Relaxed point defects in DyH3C3O6 (R3m)

Each is one defect in a periodic cell, named by the atoms that it adds and removes. Nearby atoms may have rearranged, and its site needn't be the most stable one. Unless it was free, the lattice is the bulk crystal's, which may come from another functional.

H in place of one Dy atom (C21Dy6H22O42, charge -2), loosely relaxed in r2SCAN:
91
Lattice="10.3407 0 0 5.1704 -8.9553 0 5.1704 -2.9851 -9.2211" pbc="T T T"
H 7.827 -7.405 -8.63
H 12.87 -7.342 -8.629
H 10.397 -3.106 -8.613
C 10.377 -8.768 -8.457
O 10.308 -7.479 -8.518
O 9.053 -5.273 -8.513
O 11.577 -5.276 -8.491
C 12.702 -4.622 -8.452
C 7.988 -4.535 -8.451
O 13.501 -10.1 -7.954
O 15.495 -6.651 -7.963
O 17.499 -10.122 -7.949
Dy 15.507 -8.956 -7.904
H 10.34 -9.206 -7.455
H 7.578 -4.37 -7.45
H 13.078 -4.389 -7.45
O 11.706 -11.146 -7.12
O 19.298 -11.148 -7.1
O 15.517 -4.582 -7.105
C 12.786 -10.537 -6.986
C 18.208 -10.55 -6.977
C 15.48 -5.826 -6.988
O 8.28 -7.17 -6.631
O 12.333 -7.198 -6.613
Dy 10.309 -5.997 -6.589
O 10.286 -3.646 -6.601
H 13.151 -10.355 -5.976
H 17.836 -10.368 -5.966
O 16.778 -8.22 -5.954
H 15.443 -6.242 -5.98
O 15.498 -10.486 -5.898
O 14.188 -8.21 -5.907
C 7.523 -7.601 -5.731
C 13.086 -7.608 -5.699
C 10.304 -2.786 -5.69
Dy 5.17 -2.993 -5.358
O 10.355 -9.572 -5.327
O 7.24 -4.156 -5.322
O 13.434 -4.182 -5.319
H 7.8 -7.445 -4.684
H 12.799 -7.445 -4.652
O 10.287 -7.476 -4.575
O 9.007 -5.287 -4.561
O 11.608 -5.251 -4.611
H 10.304 -3.115 -4.642
C 10.33 -8.737 -4.397
C 7.942 -4.607 -4.39
C 12.692 -4.612 -4.407
O 13.416 -10.134 -4.067
O 7.305 -9.932 -4.012
Dy 15.473 -8.968 -4.007
O 5.346 -6.598 -4.026
H 10.347 -9.085 -3.358
H 7.644 -4.418 -3.353
H 12.974 -4.44 -3.361
O 5.154 -4.478 -3.34
O 3.855 -2.228 -3.32
O 6.448 -2.248 -3.29
C 5.193 -5.727 -3.128
C 7.535 -1.611 -3.121
C 2.806 -1.546 -3.109
O 12.267 -7.136 -2.652
O 8.298 -7.241 -2.576
Dy 10.343 -5.989 -2.596
O 10.318 -3.751 -2.648
O 10.384 -1.564 -2.356
O 14.2 -8.147 -2.298
H 5.104 -6.049 -2.083
H 2.487 -1.44 -2.065
H 7.856 -1.439 -2.086
O 6.418 -8.154 -1.919
C 13.163 -7.595 -1.876
C 10.358 -2.725 -1.898
C 7.551 -7.556 -1.647
O 3.132 -4.165 -1.363
O 7.17 -4.182 -1.358
O 5.183 -0.658 -1.349
Dy 5.162 -2.994 -1.235
H 5.857 -8.221 -1.107
H 13.032 -7.505 -0.789
H 10.369 -2.854 -0.807
O 9.007 -5.242 -0.669
O 11.639 -5.233 -0.66
O 10.318 -7.497 -0.649
H 7.759 -7.381 -0.585
C 7.947 -4.577 -0.451
C 12.717 -4.597 -0.452
C 10.36 -8.749 -0.437
O 5.313 -6.513 -0.228
O 8.156 -1.286 -0.228
O 2.277 -1.044 -0.215

H in place of one Dy atom (C21Dy6H22O42, charge -1, atomic moments summing to 0.9 μB), loosely relaxed in r2SCAN:
91
Lattice="10.3407 0 0 5.1704 -8.9553 0 5.1704 -2.9851 -9.2211" pbc="T T T"
H 7.826 -7.413 -8.625
H 12.874 -7.34 -8.621
H 10.392 -3.11 -8.606
C 10.378 -8.753 -8.45
O 10.314 -7.466 -8.519
O 9.047 -5.26 -8.527
O 11.605 -5.249 -8.521
C 12.71 -4.6 -8.477
C 7.986 -4.543 -8.438
O 15.493 -6.645 -7.963
O 13.496 -10.108 -7.931
O 17.506 -10.125 -7.938
Dy 15.512 -8.951 -7.9
H 13.126 -4.384 -7.48
H 10.333 -9.19 -7.447
H 7.571 -4.387 -7.432
O 11.691 -11.171 -7.133
O 19.305 -11.161 -7.104
O 15.514 -4.583 -7.102
C 12.765 -10.554 -6.992
C 18.22 -10.553 -6.976
C 15.481 -5.829 -6.983
O 8.275 -7.16 -6.634
O 12.344 -7.18 -6.617
Dy 10.308 -6.011 -6.565
O 10.295 -3.652 -6.605
H 13.113 -10.377 -5.958
H 17.855 -10.366 -5.955
O 16.781 -8.224 -5.956
H 15.449 -6.25 -5.974
O 15.496 -10.49 -5.9
O 14.185 -8.22 -5.911
C 7.524 -7.598 -5.733
C 13.089 -7.605 -5.702
C 10.307 -2.792 -5.692
Dy 5.151 -3.013 -5.353
O 10.372 -9.596 -5.312
O 13.406 -4.177 -5.336
O 7.26 -4.134 -5.321
H 7.804 -7.444 -4.687
H 12.798 -7.446 -4.656
O 10.288 -7.487 -4.587
O 9.012 -5.296 -4.572
O 11.597 -5.264 -4.612
H 10.304 -3.124 -4.645
C 10.336 -8.745 -4.393
C 7.954 -4.61 -4.393
C 12.675 -4.618 -4.417
O 13.395 -10.141 -4.066
O 7.323 -9.936 -4.001
Dy 15.491 -8.96 -4.02
O 5.34 -6.593 -4.031
H 7.65 -4.432 -3.354
H 12.969 -4.445 -3.373
H 10.347 -9.082 -3.35
O 5.149 -4.477 -3.34
O 6.436 -2.263 -3.266
O 3.857 -2.245 -3.293
C 5.189 -5.729 -3.128
C 7.516 -1.624 -3.124
C 2.824 -1.54 -3.095
O 12.274 -7.145 -2.66
O 10.315 -3.75 -2.657
O 8.294 -7.244 -2.582
Dy 10.331 -5.993 -2.589
O 10.384 -1.562 -2.376
O 14.203 -8.16 -2.307
H 5.103 -6.051 -2.082
H 7.856 -1.438 -2.082
H 2.507 -1.403 -2.044
O 6.41 -8.148 -1.928
C 13.17 -7.596 -1.883
C 10.36 -2.724 -1.912
C 7.543 -7.545 -1.655
O 3.118 -4.169 -1.362
O 7.186 -4.163 -1.354
Dy 5.152 -3.017 -1.253
O 5.179 -0.669 -1.339
H 5.835 -8.187 -1.119
H 13.043 -7.493 -0.798
H 10.377 -2.85 -0.821
O 9.008 -5.248 -0.658
O 11.634 -5.242 -0.655
O 10.316 -7.502 -0.643
H 7.751 -7.355 -0.596
C 10.357 -8.753 -0.43
C 7.954 -4.574 -0.444
C 12.71 -4.605 -0.446
O 5.321 -6.505 -0.218
O 8.174 -1.21 -0.244
O 2.241 -1.028 -0.179

H in place of one C atom (C20Dy7H22O42, charge -1), loosely relaxed in r2SCAN:
91
Lattice="10.3407 0 0 5.1704 -8.9553 0 5.1704 -2.9851 -9.2211" pbc="T T T"
O 7.036 -4.068 -9.072
H 8.411 -4.853 -8.823
H 12.85 -7.417 -8.652
H 7.793 -7.236 -8.652
H 10.169 -3.127 -8.65
O 10.441 -7.542 -8.555
O 9.25 -5.34 -8.605
O 11.753 -5.265 -8.554
C 10.378 -8.788 -8.363
C 12.804 -4.592 -8.363
H 7.08 -4.103 -8.104
O 17.53 -10.12 -7.95
O 13.442 -10.085 -7.937
Dy 15.499 -8.946 -7.885
O 15.456 -6.597 -7.935
H 10.328 -9.131 -7.325
H 13.078 -4.379 -7.326
O 19.363 -11.179 -7.233
O 11.617 -11.135 -7.174
O 15.451 -4.492 -7.172
C 12.737 -10.559 -7.006
C 18.278 -10.552 -7.035
C 15.509 -5.749 -7.004
O 8.314 -7.219 -6.66
Dy 10.276 -5.931 -6.7
O 10.406 -3.59 -6.658
O 12.368 -7.138 -6.642
H 13.092 -10.462 -5.976
H 17.99 -10.384 -5.991
H 15.595 -6.105 -5.973
O 15.516 -10.443 -5.917
O 14.198 -8.198 -5.918
O 16.802 -8.214 -5.917
C 7.561 -7.596 -5.733
C 13.106 -7.568 -5.724
C 10.359 -2.748 -5.732
O 7.211 -4.162 -5.42
O 10.269 -9.596 -5.296
O 13.443 -4.09 -5.296
Dy 5.165 -2.979 -5.245
H 7.843 -7.395 -4.693
H 12.816 -7.403 -4.681
O 9.036 -5.217 -4.669
H 10.327 -3.091 -4.692
O 10.327 -7.47 -4.61
O 11.633 -5.207 -4.608
C 7.947 -4.586 -4.492
C 10.319 -8.718 -4.392
C 12.712 -4.576 -4.392
O 13.491 -10.123 -4.008
O 15.513 -6.622 -4.006
O 17.553 -10.133 -3.949
Dy 15.509 -8.95 -3.94
H 7.646 -4.409 -3.452
H 10.362 -9.046 -3.346
O 5.179 -4.492 -3.333
H 13.019 -4.452 -3.346
O 6.481 -2.238 -3.331
O 3.867 -2.232 -3.212
C 5.174 -5.739 -3.108
C 7.558 -1.608 -3.108
C 2.78 -1.607 -3.023
O 8.321 -7.132 -2.685
O 12.357 -7.135 -2.687
O 10.336 -3.639 -2.684
Dy 10.347 -5.974 -2.642
H 5.173 -6.055 -2.058
H 7.831 -1.446 -2.059
O 6.473 -8.196 -2.022
O 14.202 -8.2 -2.016
O 10.334 -1.506 -2.025
H 2.476 -1.436 -1.98
C 7.558 -7.583 -1.788
C 13.121 -7.575 -1.788
C 10.344 -2.751 -1.788
O 3.18 -4.247 -1.378
O 7.224 -4.17 -1.392
O 5.268 -0.628 -1.377
Dy 5.175 -2.985 -1.217
H 7.835 -7.446 -0.736
H 12.847 -7.416 -0.738
O 9.055 -5.227 -0.672
H 10.365 -3.058 -0.736
O 10.331 -7.478 -0.641
O 11.644 -5.206 -0.641
C 10.308 -8.739 -0.454
C 7.968 -4.599 -0.474
C 12.723 -4.554 -0.456
O 5.198 -6.649 -0.075
O 8.361 -1.177 -0.076
Dy 5.177 -8.955 -0.006

C in place of one O atom (C22Dy7H21O41, charge -2), loosely relaxed in r2SCAN:
91
Lattice="10.3407 0 0 5.1704 -8.9553 0 5.1704 -2.9851 -9.2211" pbc="T T T"
Dy 5.183 -3.003 -9.202
H 12.847 -7.449 -8.652
H 7.738 -7.112 -8.739
C 9.018 -5.221 -8.656
H 10.25 -3.157 -8.674
O 10.422 -7.549 -8.574
O 11.738 -5.286 -8.579
C 10.362 -8.793 -8.376
C 12.791 -4.619 -8.381
C 7.923 -4.517 -8.383
O 13.433 -10.11 -7.954
O 17.53 -10.14 -7.961
O 15.482 -6.604 -7.957
Dy 15.497 -8.962 -7.896
H 7.601 -4.24 -7.38
H 10.291 -9.131 -7.338
H 13.065 -4.413 -7.342
O 19.351 -11.199 -7.229
O 11.597 -11.14 -7.19
O 15.465 -4.493 -7.209
C 12.728 -10.592 -7.026
C 18.268 -10.569 -7.036
C 15.545 -5.747 -7.035
O 8.344 -7.358 -6.652
O 12.374 -7.167 -6.68
Dy 10.256 -5.936 -6.731
O 10.539 -3.582 -6.64
H 13.092 -10.513 -5.998
H 17.971 -10.394 -5.997
H 15.643 -6.096 -6.002
O 15.503 -10.436 -5.92
O 14.202 -8.216 -5.947
O 16.771 -8.238 -5.916
C 13.103 -7.593 -5.76
C 7.545 -7.637 -5.736
C 10.383 -2.744 -5.728
O 10.256 -9.608 -5.3
O 7.167 -4.166 -5.29
O 13.442 -4.132 -5.307
Dy 5.148 -2.99 -5.238
H 7.793 -7.365 -4.703
H 12.8 -7.435 -4.719
O 9.027 -5.226 -4.66
H 10.286 -3.089 -4.692
O 10.316 -7.491 -4.585
O 11.639 -5.228 -4.578
C 10.294 -8.74 -4.384
C 7.951 -4.598 -4.409
C 12.717 -4.596 -4.383
O 13.446 -10.094 -4.035
O 17.528 -10.141 -3.97
Dy 15.482 -8.953 -3.964
O 15.436 -6.62 -4.038
O 5.154 -4.498 -3.358
H 7.702 -4.432 -3.353
O 6.455 -2.233 -3.358
H 10.317 -9.085 -3.343
H 13.04 -4.451 -3.346
O 3.833 -2.244 -3.231
C 5.142 -5.742 -3.133
C 7.525 -1.599 -3.131
C 2.754 -1.601 -3.033
O 12.351 -7.178 -2.702
O 8.325 -7.138 -2.694
O 10.342 -3.666 -2.686
Dy 10.355 -6.001 -2.627
O 6.44 -8.163 -2.098
H 5.17 -6.064 -2.087
O 10.281 -1.52 -2.089
H 7.808 -1.447 -2.084
O 14.202 -8.214 -2.019
H 2.467 -1.411 -1.981
C 7.535 -7.593 -1.822
C 13.123 -7.59 -1.796
C 10.337 -2.753 -1.814
O 3.224 -4.456 -1.403
O 7.233 -4.21 -1.393
O 5.399 -0.599 -1.408
Dy 5.123 -2.983 -1.235
H 7.802 -7.494 -0.764
H 10.382 -3.036 -0.756
H 12.854 -7.405 -0.75
O 9.068 -5.252 -0.668
O 10.332 -7.476 -0.642
O 11.624 -5.248 -0.646
C 10.383 -8.742 -0.469
C 7.971 -4.63 -0.472
C 12.713 -4.596 -0.489
O 5.212 -6.666 -0.08
O 8.36 -1.202 -0.086
O 1.848 -1.034 -0.087

C in place of one O atom (C22Dy7H21O41, charge -1, atomic moments summing to 0.7 μB), loosely relaxed in r2SCAN:
91
Lattice="10.3407 0 0 5.1704 -8.9553 0 5.1704 -2.9851 -9.2211" pbc="T T T"
Dy 15.478 -2.987 -9.211
H 7.746 -7.213 -8.666
H 10.303 -3.116 -8.651
O 10.404 -7.52 -8.571
H 12.848 -7.446 -8.647
O 11.705 -5.288 -8.557
C 8.966 -5.181 -8.616
C 10.342 -8.77 -8.377
C 12.76 -4.614 -8.368
C 7.86 -4.479 -8.408
O 13.445 -10.108 -7.969
O 17.533 -10.144 -7.966
O 15.483 -6.61 -7.962
Dy 15.508 -8.967 -7.899
H 7.628 -4.186 -7.38
H 10.294 -9.113 -7.339
H 13.048 -4.413 -7.331
O 19.357 -11.2 -7.234
O 11.603 -11.145 -7.232
O 15.465 -4.496 -7.223
C 12.726 -10.582 -7.048
C 18.272 -10.572 -7.04
C 15.548 -5.75 -7.042
O 12.374 -7.176 -6.653
O 8.367 -7.319 -6.635
Dy 10.333 -6.001 -6.636
O 10.469 -3.633 -6.637
H 13.073 -10.497 -6.013
H 17.973 -10.401 -6.001
H 15.658 -6.094 -6.009
O 15.507 -10.467 -5.939
O 14.217 -8.222 -5.948
O 16.797 -8.238 -5.929
C 7.566 -7.64 -5.728
C 13.124 -7.602 -5.741
C 10.365 -2.77 -5.733
O 10.301 -9.607 -5.311
O 7.185 -4.157 -5.317
O 13.457 -4.146 -5.31
Dy 5.155 -2.989 -5.249
H 7.816 -7.404 -4.686
H 12.834 -7.441 -4.696
O 9.031 -5.24 -4.662
H 10.298 -3.1 -4.689
O 10.342 -7.488 -4.611
O 11.641 -5.243 -4.612
C 10.321 -8.739 -4.399
C 7.954 -4.605 -4.429
C 12.717 -4.605 -4.399
O 13.442 -10.106 -4.04
O 17.54 -10.149 -3.981
Dy 15.494 -8.961 -3.964
O 15.461 -6.613 -4.033
H 10.326 -9.07 -3.354
H 13.012 -4.452 -3.354
H 7.691 -4.445 -3.376
O 5.167 -4.497 -3.325
O 6.464 -2.249 -3.325
O 3.859 -2.243 -3.25
C 5.149 -5.748 -3.118
C 2.769 -1.617 -3.051
C 7.536 -1.602 -3.122
O 12.357 -7.156 -2.705
O 8.323 -7.149 -2.697
O 10.339 -3.666 -2.698
Dy 10.348 -5.996 -2.631
O 6.441 -8.175 -2.075
H 5.158 -6.081 -2.073
O 10.272 -1.52 -2.084
H 7.827 -1.434 -2.08
O 14.198 -8.214 -2.017
H 2.467 -1.444 -2.004
C 7.539 -7.599 -1.817
C 13.121 -7.581 -1.798
C 10.322 -2.758 -1.821
O 3.179 -4.271 -1.376
O 7.228 -4.185 -1.387
O 5.31 -0.629 -1.386
Dy 5.191 -3.001 -1.261
H 7.812 -7.487 -0.761
H 12.849 -7.4 -0.752
H 10.351 -3.046 -0.764
O 10.345 -7.475 -0.663
O 9.058 -5.245 -0.676
O 11.637 -5.238 -0.661
C 10.377 -8.735 -0.464
C 7.97 -4.621 -0.469
C 12.704 -4.568 -0.465
O 5.165 -6.637 -0.082
O 8.311 -1.187 -0.079
O 1.797 -1.108 -0.111

C in place of one H atom (C22Dy7H20O42, charge +1), loosely relaxed in r2SCAN:
91
Lattice="10.3407 0 0 5.1704 -8.9553 0 5.1704 -2.9851 -9.2211" pbc="T T T"
O 7.072 -4.163 -9.154
H 12.808 -7.429 -8.714
H 10.545 -3.083 -8.662
O 10.328 -7.475 -8.629
H 7.811 -7.273 -8.628
O 11.575 -5.277 -8.634
C 10.348 -8.728 -8.388
C 12.644 -4.617 -8.416
C 7.812 -4.266 -8.139
O 17.589 -10.054 -8.01
O 15.494 -6.639 -7.982
O 8.812 -5.011 -8.047
O 13.886 -10.443 -7.93
Dy 15.61 -8.913 -7.908
H 12.918 -4.439 -7.37
O 19.339 -11.203 -7.269
H 10.366 -9.032 -7.334
O 15.309 -4.56 -7.208
O 6.328 -2.533 -7.226
C 18.304 -10.491 -7.079
C 15.396 -5.811 -7.038
C 7.45 -3.258 -7.017
C 13.375 -10.94 -6.921
O 12.407 -7.18 -6.682
O 8.391 -7.24 -6.624
Dy 10.403 -5.993 -6.608
O 10.662 -3.605 -6.61
H 13.256 -10.418 -5.969
H 18.038 -10.26 -6.041
O 14.213 -8.301 -5.984
H 15.393 -6.177 -6.006
O 15.683 -10.461 -5.861
O 16.825 -8.182 -5.936
C 13.132 -7.664 -5.773
C 7.591 -7.59 -5.722
C 10.604 -2.764 -5.68
O 7.198 -3.891 -5.645
O 10.242 -9.568 -5.326
O 13.346 -4.134 -5.292
Dy 4.951 -2.929 -5.27
O 8.994 -5.081 -4.896
H 12.83 -7.526 -4.727
H 7.84 -7.387 -4.674
C 7.931 -4.509 -4.722
O 10.309 -7.455 -4.597
O 11.591 -5.295 -4.568
H 10.596 -3.11 -4.639
C 10.249 -8.709 -4.403
C 12.646 -4.62 -4.366
O 13.48 -10.153 -4.039
O 17.592 -10.084 -3.96
O 15.49 -6.645 -4.034
Dy 15.53 -8.979 -3.948
H 7.442 -4.465 -3.744
H 10.203 -9.052 -3.362
O 5.195 -4.507 -3.398
O 6.459 -2.266 -3.377
H 12.947 -4.448 -3.325
O 3.861 -2.264 -3.271
C 5.148 -5.76 -3.148
C 7.533 -1.616 -3.146
C 2.786 -1.619 -3.046
O 8.275 -7.072 -2.693
O 12.403 -7.148 -2.72
O 10.262 -3.675 -2.699
Dy 10.362 -6.009 -2.575
H 5.116 -6.058 -2.091
H 7.782 -1.428 -2.095
O 6.478 -8.208 -1.987
O 14.221 -8.231 -2.012
H 2.483 -1.496 -2.001
O 10.316 -1.544 -2.011
C 7.567 -7.59 -1.785
C 13.152 -7.572 -1.806
C 10.278 -2.798 -1.793
O 7.274 -4.236 -1.485
O 3.171 -4.074 -1.354
Dy 5.249 -3.05 -1.391
O 5.084 -0.728 -1.348
O 10.434 -7.531 -0.761
H 12.884 -7.372 -0.762
H 7.909 -7.51 -0.747
O 11.689 -5.181 -0.689
H 10.263 -3.118 -0.745
O 9.057 -5.298 -0.641
C 10.418 -8.772 -0.491
C 7.971 -4.648 -0.516
C 12.74 -4.501 -0.455
O 5.186 -6.634 -0.055
O 8.212 -1.182 -0.106
Dy 10.241 -0.034 -0.015
